Relaxed surfaces of Ac3AsSe3 (R3c)

Miller indices refer to the conventional cell with roughly a = 13.3 Å, c = 8.1 Å. A slab's termination, or an adsorbate's site, needn't be the most stable one. Unless it was free, the lattice is the bulk crystal's, which may come from another functional.

A (11-20) slab (12 Ac, 4 As and 12 Se atoms), relaxed in r2SCAN:
28
Lattice="8.1291 0 0 2.7097 7.7217 0 0 0 29.2563" pbc="T T F"
Se 4.436 7.583 7.94
Ac 4.645 0.133 8.999
Se 8.664 5.027 9.071
Ac 8.738 1.974 9.802
Se 5.503 3.145 10.021
Ac 3.448 5.573 10.236
As 6.888 0.027 11.316
As 5.564 7.674 11.371
Ac 7.498 5.301 12.173
Se 1.841 3.31 12.314
Ac 4.762 1.905 12.851
Se 4.54 5.149 13.649
Ac 0.731 0.386 13.741
Se 7.237 3.01 14.603
Se 8.592 6.871 14.653
Ac 2.086 4.247 15.516
Se 3.185 1.288 15.607
Ac 6.117 5.766 16.406
Se 3.195 7.171 16.942
Ac 6.143 1.44 17.083
As 4.209 3.813 17.885
As 8.243 3.888 17.94
Ac 2.093 1.712 19.02
Se 6.858 7.006 19.235
Ac 10.093 5.835 19.454
Se 7.309 1.166 20.185
Ac 6 3.994 20.258
Se 3.081 3.722 21.316

A (11-20) slab (24 Ac, 8 As and 24 Se atoms), relaxed in r2SCAN:
56
Lattice="8.1833 0 0 2.7998 15.3411 0 0 0 29.2563" pbc="T T F"
Se 3.313 13.746 7.935
Se 9.073 5.697 8.082
Se 5.054 1.124 9.004
Ac 7.606 3.217 9.021
Ac 4.51 11.092 9.016
Se 2.226 9.079 9.135
Ac 7.662 7.76 9.717
Ac 2.218 0.021 9.862
Se 7.562 11.284 10.041
Ac 9.266 13.966 10.18
Ac 3.302 6.261 10.281
Se 2.355 3.246 10.35
As 6.299 5.03 10.997
As 5.073 8.8 11.206
As 7.883 1.151 11.351
As 3.722 12.669 11.413
Ac 4.865 2.38 12.064
Ac 2.118 10.085 12.16
Se 9.186 7.042 12.282
Se 6.596 14.726 12.394
Ac 8.844 3.758 12.92
Ac 6.187 11.49 12.865
Se 3.678 5.103 13.63
Ac 6.06 7.14 13.647
Se 9.164 12.792 13.723
Ac 3.423 14.787 13.778
Se 2.565 1.861 14.648
Se 3.964 9.532 14.608
Se 8.043 9.509 14.588
Se 6.643 1.838 14.669
Se 7.764 5.121 15.533
Ac 2.023 7.116 15.479
Se 5.078 12.774 15.627
Ac 7.46 14.81 15.61
Ac 10.244 11.428 16.336
Ac 4.787 3.819 16.391
Se 5.196 7.055 16.863
Se 10.586 14.712 16.974
Ac 0.718 2.415 17.096
Ac 6.265 10.051 17.192
As 2.322 4.998 17.844
As 9.283 8.822 17.905
As 3.673 1.129 18.051
As 7.699 12.701 18.259
Se 3.755 10.916 18.906
Ac 4.702 13.931 18.975
Ac 7.866 6.296 19.076
Se 6.162 3.613 19.216
Ac 3.618 7.692 19.394
Ac 6.262 0.09 19.539
Se 0.826 1.408 20.121
Ac 3.11 3.422 20.24
Ac 9.006 10.888 20.235
Se 6.454 8.795 20.252
Se 10.473 13.368 21.174
Se 1.913 6.075 21.321

A (02-21) slab (36 Ac, 12 As and 36 Se atoms), relaxed in r2SCAN with the first 34 atoms held:
84
Lattice="9.4337 0 0 0.0937 18.8671 0 0 0 30.008" pbc="T T F"
Se 8.821 8.684 12.617
Se 8.868 18.118 12.617
Se 0.718 5.373 12.675
Se 0.765 14.806 12.675
Ac 9.393 2.308 13.16
Ac 9.439 11.742 13.16
Se 3.053 1.614 13.628
As 6.378 3.071 13.575
Se 3.1 11.048 13.628
As 6.424 12.505 13.575
Ac 3.608 4.672 14.234
Ac 3.655 14.105 14.234
Ac 5.943 0.058 14.337
Ac 5.99 9.492 14.337
Se 6.439 6.396 15.033
Se 3.134 7.743 14.975
Se 6.486 15.829 15.033
Se 3.181 17.176 14.975
Ac 0.074 7.139 15.518
Ac 0.121 16.573 15.518
As 8.713 0.725 15.934
As 8.759 10.158 15.934
Se 0.753 4.042 15.986
Se 0.799 13.476 15.986
Ac 7.126 3.502 16.592
Ac 7.173 12.935 16.592
Ac 2.294 1.144 16.695
Ac 2.341 10.577 16.695
Se 4.057 3.991 17.333
Se 4.104 13.425 17.333
Se 5.388 0.68 17.391
Se 5.435 10.113 17.391
Ac 4.676 7.048 17.877
Ac 4.723 16.482 17.877
Se 3.639 3.822 8.012
Se 3.685 13.256 8.012
Ac 4.569 6.568 8.585
Ac 4.616 16.002 8.585
Se 7.675 6.496 8.936
As 1.779 7.655 8.935
Se 7.722 15.93 8.936
As 1.826 17.088 8.935
Ac 1.042 4.685 9.546
Ac 1.089 14.118 9.546
Ac 8.693 9.333 9.603
Ac 8.74 18.767 9.603
Se 7.794 2.955 10.246
Se 7.841 12.389 10.246
Se 1.645 1.645 10.485
Se 1.691 11.079 10.485
Ac 4.677 2.501 10.664
Ac 4.724 11.935 10.664
Se 5.539 8.896 11.108
Se 5.586 18.33 11.108
As 4.059 5.433 11.356
As 4.106 14.867 11.356
Ac 2.539 8.23 11.804
Ac 2.586 17.664 11.804
Ac 7.093 5.841 11.906
Ac 7.139 15.275 11.906
As 1.684 7.79 18.348
As 1.731 17.224 18.348
Se 7.742 6.441 18.37
Se 7.789 15.875 18.37
Ac 8.368 0.065 18.964
Ac 8.415 9.499 18.964
Ac 1.087 4.792 19.25
Ac 1.134 14.226 19.25
Se 1.736 1.646 19.94
Ac 4.701 2.45 19.929
Se 7.689 3.127 19.895
Se 1.783 11.08 19.94
Ac 4.748 11.884 19.929
Se 7.735 12.561 19.895
As 3.923 5.352 20.748
As 3.97 14.786 20.748
Se 5.693 8.892 20.861
Se 5.74 18.326 20.861
Ac 6.841 6.015 21.214
Ac 2.615 8.109 21.169
Ac 6.888 15.449 21.214
Ac 2.662 17.543 21.169
Se 0.234 6.518 21.931
Se 0.281 15.952 21.931

A (10-10) slab (18 Ac, 6 As and 18 Se atoms), relaxed in r2SCAN with the first 16 atoms held:
42
Lattice="8.1291 0 0 0 13.3743 0 0 0 27.3825" pbc="T T F"
Se 1.771 0.996 11.761
Se 5.836 12.378 11.761
Se 7.191 3.303 12.037
Se 3.126 10.072 12.037
Ac 4.741 1.599 13.208
Ac 0.677 11.776 13.208
Ac 6.096 5.853 13.561
Ac 2.031 7.521 13.561
Se 3.126 4.299 13.762
Se 7.191 9.076 13.762
Ac 0.677 2.433 14.652
Ac 4.741 10.941 14.652
As 2.809 0 15.094
As 6.874 0 15.094
Se 0.416 5.691 15.622
Se 4.481 7.683 15.622
Se 3.371 5.596 8.022
Se 0.206 3.184 8.289
Se 4.629 10.167 8.365
Ac 2.472 8.162 9.285
Ac 6.019 4.908 9.364
Se 0.546 11.233 9.698
Se 4.566 2.054 9.8
Ac 7.447 0.866 9.854
Ac 3.37 12.414 9.861
Ac 2.076 4.209 10.516
Ac 6.278 9.243 10.784
As 0.144 6.773 10.899
As 4.286 6.77 11.326
Se 5.875 3.381 15.939
Se 1.768 10.072 16.202
Ac 3.351 5.116 17.047
Ac 7.454 8.179 17.137
Ac 4.801 0.853 17.364
Ac 0.511 12.783 17.432
Se 1.993 2.375 17.673
Se 5.818 10.974 17.736
Ac 7.597 4.289 18.543
Ac 3.589 8.701 18.529
As 5.513 6.427 18.871
As 1.421 6.749 18.9
Se 6.998 1.267 19.312

A (01-12) slab (18 Ac, 6 As and 18 Se atoms), relaxed in r2SCAN with the first 18 atoms held:
42
Lattice="8.1833 0 0 0 13.3743 0 0 0 27.1637" pbc="T T F"
Se 5.892 9.076 11.593
Se 1.8 10.986 11.593
As 7.253 0 11.735
As 3.161 6.687 11.735
Ac 0.742 8.286 12.934
Ac 4.834 11.776 12.934
Ac 6.197 2.433 13.412
Ac 2.105 4.254 13.412
Se 3.106 0.996 13.487
Se 7.198 5.691 13.487
Ac 4.718 7.521 14.329
Ac 0.626 12.54 14.329
Se 7.01 9.99 14.857
Se 2.918 10.072 14.857
Se 0.454 2.389 15.428
Se 4.546 4.299 15.428
As 5.907 0 15.571
As 1.816 6.687 15.571
As 4.581 6.882 8.027
As 0.489 13.179 8.027
Ac 6.423 1.351 9.152
Ac 2.331 5.336 9.152
Se 0.503 7.864 9.483
Se 4.594 12.197 9.483
Ac 3.437 9.154 9.592
Ac 7.529 10.907 9.592
Ac 2.041 0.647 10.436
Ac 6.133 6.04 10.436
Se 4.256 3.223 10.63
Se 0.164 3.464 10.63
Ac 3.479 1.742 16.763
Ac 7.571 4.946 16.763
Se 6.057 7.564 17.319
Se 1.965 12.497 17.319
Ac 0.639 9.418 17.372
Ac 4.731 10.644 17.372
Ac 7.594 0.844 18.103
Ac 3.503 5.843 18.103
Se 5.618 3.165 18.595
Se 1.527 3.522 18.595
Se 2.936 8.688 19.073
Se 7.028 11.373 19.073

A (41-50) slab (30 Ac, 10 As and 30 Se atoms), relaxed in r2SCAN with the first 32 atoms held:
70
Lattice="8.1291 0 0 2.7097 20.4296 0 0 0 29.8814" pbc="T T F"
Se 3.126 12.985 12.248
Se 1.771 2.823 12.31
Ac 4.741 1.259 12.406
Ac 3.386 20.05 12.721
Ac 7.451 4.824 12.831
As 1.454 7.296 12.805
As 5.519 7.296 12.805
Se 8.545 10.772 12.955
Ac 10.161 15.806 13.178
Se 8.545 18.562 13.213
Ac 6.096 12.666 13.783
Se 4.481 4.125 14.234
Se 7.191 1.807 14.399
Ac 6.096 16.898 14.439
Se 4.481 10.12 14.837
Se 5.836 20.281 14.775
Ac 7.451 8.555 14.933
Ac 3.386 6.917 15.249
As 4.164 14.593 15.333
As 8.229 14.593 15.333
Ac 2.031 12.12 15.359
Se 3.126 18.068 15.483
Ac 2.031 2.673 15.706
Se 8.545 5.429 15.74
Ac 8.806 19.962 16.31
Se 7.191 11.421 16.762
Se 1.771 9.104 16.926
Ac 6.096 3.765 16.967
Se 5.836 7.148 17.303
Se 7.191 17.416 17.365
Ac 10.161 15.852 17.461
Ac 6.096 14.213 17.776
Se 5.849 16.466 8.108
Ac 3.55 18.314 8.995
Se 1.831 10.081 9.353
Ac 0.451 2.302 9.627
Se 10.026 15.611 9.637
Se 0.75 5.463 9.699
Ac 4.764 14.428 10.024
As 2.707 0.001 10.126
As 9.581 20.241 10.133
Ac 7.442 17.97 10.309
Se 5.95 11.398 10.419
Ac 8.789 12.646 10.398
Se 5.774 3.51 10.541
Ac 7.801 8.361 10.657
Ac 3.386 5.316 11.384
Se 4.475 17.212 11.755
Ac 3.496 9.735 11.949
Se 7.184 14.958 11.857
As 8.188 1.446 17.843
As 4.129 1.467 17.775
Se 3.156 4.991 18.005
Ac 4.619 19.365 18.099
Se 3.251 12.642 18.242
Ac 4.716 9.871 18.31
Ac 8.778 6.974 18.887
Se 9.735 18.791 19.327
Se 4.518 16.392 19.42
Ac 8.967 10.935 19.558
Se 8.348 14.449 19.831
Ac 2.105 2.77 19.882
Se 7.423 4.333 19.893
Ac 5.913 1.291 20.225
As 6.875 8.946 20.296
Ac 4.88 6.413 20.419
As 2.799 8.603 20.37
Ac 7.266 17.284 20.4
Se 5.995 20.065 20.853
Se 4.298 3.568 21.69

A (13-41) slab (48 Ac, 16 As and 48 Se atoms), relaxed in r2SCAN with the first 50 atoms held:
112
Lattice="15.5945 0 0 -5.5934 18.0192 0 0 0 27.7504" pbc="T T F"
Ac 4.635 4.025 11.746
Ac 0.388 5.151 11.742
Ac 1.838 13.034 11.746
Ac -2.408 14.161 11.742
Se 9.155 8.569 11.829
Se 6.358 17.579 11.829
Se 6.322 1.309 11.97
Se 12.686 5.742 11.988
Se 3.526 10.319 11.97
Se 9.889 14.752 11.988
Ac 6.006 8.062 12.149
Ac 3.21 17.072 12.149
Se 9.734 2.332 12.201
Se 6.937 11.341 12.201
Se 1.937 2.392 12.256
Se -0.86 11.402 12.256
As 3.175 6.729 12.381
Ac 12.452 8.874 12.392
As 0.379 15.738 12.381
Ac 9.655 17.883 12.392
Ac 9.538 5.475 12.525
Ac 6.741 14.485 12.525
Se 14.12 2.727 13.25
Se 11.323 11.736 13.25
Ac 1.104 8.985 13.513
Ac -1.693 17.995 13.513
As 6.707 5.38 13.875
As 3.91 14.39 13.875
Ac 11.698 1.327 14.733
Ac 7.451 2.454 14.73
Ac 8.901 10.337 14.733
Ac 4.654 11.464 14.73
Se 0.623 5.872 14.817
Se -2.174 14.881 14.817
Se 4.154 3.045 14.976
Se 10.588 7.621 14.957
Se 1.358 12.054 14.976
Se 7.792 16.631 14.957
Ac 13.069 5.364 15.137
Ac 10.272 14.374 15.137
Se -1.594 8.644 15.188
Se 6.203 8.705 15.243
Se -4.391 17.653 15.188
Se 3.406 17.714 15.243
As 10.238 4.031 15.369
Ac 3.92 6.176 15.379
As 7.441 13.041 15.369
Ac 1.123 15.186 15.379
Ac 1.006 2.778 15.513
Ac -1.791 11.787 15.513
As 10.817 1.68 7.989
Se 4.841 1.98 8.746
Se 2.153 10.997 8.734
Ac 5.88 16.981 8.809
Se -0.779 4.08 9.04
Ac 13.145 6.593 9.042
Ac 8.858 7.584 8.977
Se 5.938 8.814 9.018
Se 7.745 13.595 9.041
Ac 10.265 15.554 9.033
Se -3.622 12.986 9.091
Se 2.732 17.424 9.149
Ac 1.763 1.962 9.222
As 11.606 9.26 9.243
Ac -1.033 11.016 9.213
As 14.528 0.187 9.297
Se 10.474 5.106 9.272
Ac 8.222 2.478 9.367
Se 2.626 4.991 9.424
Se -0.183 13.912 9.421
Ac 5.151 11.721 9.538
Ac 2.689 8.049 9.643
Ac -0.205 17.08 9.646
Ac 12.448 2.558 10.287
Se 7.086 5.481 10.339
Se 4.327 14.489 10.371
Ac 9.705 11.602 10.513
As -0.283 8.147 10.704
As -3.155 17.086 10.704
Se 5.582 0.039 16.111
Se 2.761 9.091 16.485
Ac 8.15 6.177 16.648
Ac 5.296 15.388 16.666
As 13.742 2.678 16.911
As 11.021 11.614 16.943
Ac 0.224 7.673 17.494
Ac 8.808 17.631 17.748
Se 7.683 3.083 17.839
Ac 11.569 8.55 17.798
Se -0.739 13.987 17.839
Ac -2.321 16.921 17.833
Se 11.13 0.412 17.998
Se 2.005 5.124 18.005
Se 8.425 9.456 17.994
Ac 1.659 12.004 18.024
Se 4.869 11.978 17.986
Ac 5.481 9.017 18.148
Se 2.615 14.98 18.136
Ac 10.925 3.515 18.219
Se 5.423 6.054 18.172
Ac 8.205 12.666 18.224
Ac 7.772 0.032 18.348
Ac 4.486 2.807 18.255
Se 13.444 6.009 18.304
Se 10.755 15.004 18.333
As 1.488 1.38 18.464
As -1.046 10.31 18.598
Se 9.96 6.274 19.094
Se 7.179 15.308 19.072
Ac -0.206 3.638 19.208
Ac -2.925 12.663 19.186
As 5.158 0.296 19.766

A (21-31) slab (18 Ac, 6 As and 18 Se atoms), relaxed in r2SCAN with the first 18 atoms held:
42
Lattice="8.1833 0 0 0.054 13.308 0 0 0 27.1775" pbc="T T F"
Se 0.454 6.685 11.545
Se 4.506 13.298 11.569
As 7.253 2.292 11.754
Se 3.106 4.307 11.774
Se 5.664 10.008 12.324
Se 1.572 9.966 12.395
Ac 7.597 12.511 12.773
Ac 3.488 7.447 12.901
Se 1.8 0.969 13.748
Ac 4.834 2.524 13.739
As 5.907 5.608 13.682
Ac 0.626 4.115 13.779
Ac 7.464 8.269 14.264
Ac 3.505 11.596 14.348
Se 5.892 0.009 15.399
Se 1.76 6.622 15.423
As 4.561 8.924 15.609
Se 0.414 10.939 15.628
Se 5.282 11.469 7.945
As 1.253 8.52 7.992
Se 0.07 3.503 8.516
Se 4.181 3.2 8.577
Ac 2.082 5.859 8.934
Ac 6.172 0.837 9.001
Ac 7.138 9.574 9.483
Ac 2.956 10.445 9.556
Se 4.57 7.516 9.93
As 0.486 12.412 9.853
Ac 1.944 1.752 10.304
Ac 6.164 4.858 10.371
Ac 4.952 5.969 16.623
Ac 0.825 0.585 16.73
Se 2.963 3.228 16.736
Se 7.092 3.368 16.785
Ac 2.18 9.219 17.531
Ac 6.148 10.688 17.568
As 3.305 12.131 17.791
Se 7.407 7.77 17.877
Ac 5.015 1.262 18.022
Ac 1.006 5.296 18.016
Se 3.27 6.831 19.145
Se 7.365 13.044 19.15

A (12-32) slab (24 Ac, 8 As and 24 Se atoms), relaxed in r2SCAN with the first 22 atoms held:
56
Lattice="9.4337 0 0 -4.67 14.9381 0 0 0 26.9691" pbc="T T F"
Ac 1.155 11.272 11.25
Se 0.659 1.988 11.428
Se -1.676 9.384 11.464
Se 1.711 14.365 11.641
Ac 2.423 4.891 11.721
Ac 4.69 8.525 11.69
Se -0.671 5.112 12.528
Ac 3.49 0.679 12.805
Se 4.011 11.316 13.112
Ac -2.362 11.638 13.857
Se 6.346 2.137 13.963
Ac 0.088 7.867 13.956
As 3.103 7.011 14.11
As -3.949 14.48 14.11
Ac 5.872 5.285 14.229
Se 3.041 3.397 14.443
Se 0.706 10.939 14.406
Se 6.428 8.378 14.619
Ac -0.027 2.538 14.669
Ac 2.47 13.842 14.7
Se -0.624 14.063 15.507
Ac 3.537 9.63 15.783
Se -2.828 14.167 7.924
Ac 2.517 8.848 8.13
As 0.499 11.064 8.114
As 7.764 4.112 8.231
Ac 4.938 5.01 8.27
Se 5.636 8.051 8.266
Ac 0.823 2.247 8.36
Se 1.841 5.528 8.442
Se 7.78 0.46 8.614
Ac -2.433 11.04 8.815
Ac 0.136 14.282 8.811
Se 3.964 11.036 9.625
Se 3.954 2.296 9.757
Ac -1.118 6.652 9.825
Ac 6.987 2.61 10.852
Se 1.664 8.08 10.946
Ac 4.771 13.856 10.868
As -1.592 13.011 11.145
As 5.439 5.55 11.173
Se -0.707 5.381 16.069
Ac 4.549 1.694 17.04
Ac 2.449 5.878 16.962
Se -2.87 11.086 16.97
As 7.695 1.029 17.099
As 0.659 8.59 17.127
Se 3.074 12.344 17.293
Ac -3.674 14.155 17.309
Se 5.485 4.669 17.507
Ac -2.316 7.871 17.489
Ac 0.085 11.748 17.524
Se 1.612 2.75 17.739
Se 4.23 8.019 18.264
Ac 8.21 3.499 18.399
Se -1.061 14.335 18.963

A (10-14) slab (36 Ac, 12 As and 36 Se atoms), relaxed in r2SCAN with the first 34 atoms held:
84
Lattice="13.3743 0 0 0 15.6793 0 0 0 29.3654" pbc="T T F"
Ac 5.088 2.53 12.13
Ac 8.286 10.37 12.13
Se 9.076 7.068 12.445
Se 4.299 14.908 12.445
Se 3.303 5.369 12.744
Se 10.072 13.209 12.744
Ac 0.834 3.112 13.404
Ac 12.54 10.952 13.404
Se 7.683 1.294 13.459
Se 5.691 9.134 13.459
Ac 10.941 0.384 13.882
As 6.687 4.757 13.905
Ac 2.433 8.224 13.882
As 6.687 12.596 13.905
Ac 11.776 6.801 14.132
Ac 1.599 14.641 14.132
Se 10.986 3.5 14.447
Se 2.389 11.339 14.447
Se 3.385 1.8 14.745
Se 9.99 9.64 14.745
Ac 7.521 7.383 15.406
Ac 5.853 15.223 15.406
Se 0.996 5.565 15.46
Se 12.378 13.405 15.46
As 0 1.188 15.907
Ac 4.254 4.656 15.884
As 0 9.028 15.907
Ac 9.12 12.495 15.884
Ac 8.286 3.233 16.134
Ac 5.088 11.072 16.134
Se 4.299 7.771 16.449
Se 9.076 15.61 16.449
Se 10.072 6.071 16.747
Se 3.303 13.911 16.747
As 0.016 7.405 8.068
As 13.359 15.244 8.068
Ac 12.507 2.029 9.465
Ac 0.867 9.868 9.465
Ac 11.137 7.517 9.948
Ac 2.237 15.357 9.948
As 6.647 4.072 10.049
As 6.727 11.912 10.049
Ac 1.578 5.964 10.173
Ac 11.796 13.804 10.173
Se 2.204 2.776 10.261
Se 11.17 10.616 10.261
Se 9.933 0.782 10.586
Se 3.441 8.622 10.586
Se 12.158 4.738 11.173
Se 1.217 12.578 11.173
Ac 5.904 6.571 11.499
Ac 7.471 14.41 11.499
Ac 8.995 3.761 11.885
Ac 4.379 11.601 11.885
As 13.37 0.397 11.965
As 0.004 8.237 11.965
Se 5.684 2.057 17.335
Ac 12.53 3.938 17.338
Se 7.69 9.897 17.335
Ac 0.844 11.777 17.338
Ac 2.543 0.968 17.897
Ac 10.831 8.808 17.897
As 6.7 5.533 17.975
As 6.675 13.373 17.975
Ac 1.769 7.286 18.322
Ac 11.605 15.126 18.322
Se 2.233 3.993 18.379
Se 11.141 11.832 18.379
Se 10.2 2.526 18.685
Se 3.174 10.366 18.685
Se 12.402 6.44 19.361
Se 0.972 14.28 19.361
Ac 7.544 0.635 19.551
Ac 5.83 8.474 19.551
Ac 9.193 5.355 19.83
Ac 4.182 13.195 19.83
Ac 4.938 3.959 20.043
Ac 8.436 11.799 20.043
Se 4.474 0.569 20.391
Se 8.9 8.409 20.391
Se 3.702 6.69 20.647
Se 9.672 14.53 20.647
Se 7.54 3.276 21.297
Se 5.835 11.116 21.297
